Relaxed crystal structures

ZrIr3B4 (P63/m), relaxed in PBE:
{"group": "P6_3/m", "cell": {"a": 7.611, "c": 3.538}, "sites": [["Zr", "2c", "1/3", "2/3", 0.25], ["Ir", "6h", 0.3303, 0.2575, 0.25], ["B", "6h", 0.4477, 0.051, 0.25], ["B", "2b", 0, 0, 0]]}

Nb2IrB2 (P4/mnc), relaxed in PBE:
{"group": "P4/mnc", "cell": {"a": 5.93, "c": 6.861}, "sites": [["Nb", "8h", 0.1895, 0.6599, 0], ["Ir", "4e", 0, 0, 0.216], ["B", "8g", 0.6112, 0.1112, 0.25]]}

Nb3IrB3 (C2/m), relaxed in PBE:
{"group": "C2/m", "cell": {"a": 10.493, "b": 3.326, "c": 9.6, "beta": 96.1}, "sites": [["Nb", "4i", 0.9617, 0.5, 0.1429], ["Nb", "4i", 0.2367, 0.5, 0.1267], ["Nb", "4i", 0.1518, 0.5, 0.4185], ["Ir", "4i", 0.428, 0.5, 0.3695], ["B", "4i", 0.0858, 0, 0.0365], ["B", "4i", 0.1137, 0, 0.2349], ["B", "4i", 0.2849, 0, 0.3142]]}

Nb2IrB2 (Cmmm), relaxed in PBE:
{"group": "Cmmm", "cell": {"a": 2.999, "b": 11.283, "c": 3.569}, "sites": [["Ir", "2a", 0, 0, 0], ["Nb", "4j", 0, 0.3591, 0.5], ["B", "4i", 0, 0.2075, 0]]}

W2IrB2 (Immm), relaxed in PBE:
{"group": "Immm", "cell": {"a": 7.413, "b": 4.754, "c": 3.256}, "sites": [["Ir", "2a", 0, 0, 0], ["W", "4f", 0.1941, 0.5, 0], ["B", "4h", 0, 0.3123, 0.5]]}

Nb2IrB2 (Immm), relaxed in PBE:
{"group": "Immm", "cell": {"a": 7.58, "b": 4.798, "c": 3.339}, "sites": [["Ir", "2a", 0, 0, 0], ["Nb", "4f", 0.2039, 0.5, 0], ["B", "4h", 0, 0.3102, 0.5]]}

Nb5IrB2 (I4/mcm), relaxed in PBE:
{"group": "I4/mcm", "cell": {"a": 6.268, "c": 12.006}, "sites": [["Nb", "4c", 0, 0, 0], ["Nb", "16l", 0.1708, 0.6708, 0.1347], ["Ir", "4a", 0, 0, 0.25], ["B", "8h", 0.6116, 0.1116, 0]]}
